Relaxed crystal structures

Nb3Co3Sb4 (I-43d), relaxed in r2SCAN+rVV10:
{"group": "I-43d", "cell": {"a": 8.819}, "sites": [["Nb", "12a", 0.375, 0, 0.25], ["Co", "12b", 0.875, 0, 0.25], ["Sb", "16c", 0.0838, 0.0838, 0.0838]]}

Pa3Co3Sb4 (I-43d), relaxed in r2SCAN+rVV10:
{"group": "I-43d", "cell": {"a": 9.283}, "sites": [["Pa", "12a", 0.375, 0, 0.25], ["Co", "12b", 0.875, 0, 0.25], ["Sb", "16c", 0.0819, 0.0819, 0.0819]]}

Pa3Ir3Sb4 (I-43d), relaxed in r2SCAN+rVV10:
{"group": "I-43d", "cell": {"a": 9.611}, "sites": [["Pa", "12a", 0.375, 0, 0.25], ["Ir", "12b", 0.875, 0, 0.25], ["Sb", "16c", 0.0868, 0.0868, 0.0868]]}

U3Fe3Sb4 (I-43d), relaxed in r2SCAN+rVV10:
{"group": "I-43d", "cell": {"a": 9.464}, "sites": [["U", "12a", 0.375, 0, 0.25], ["Fe", "12b", 0.875, 0, 0.25], ["Sb", "16c", 0.0803, 0.0803, 0.0803]]}
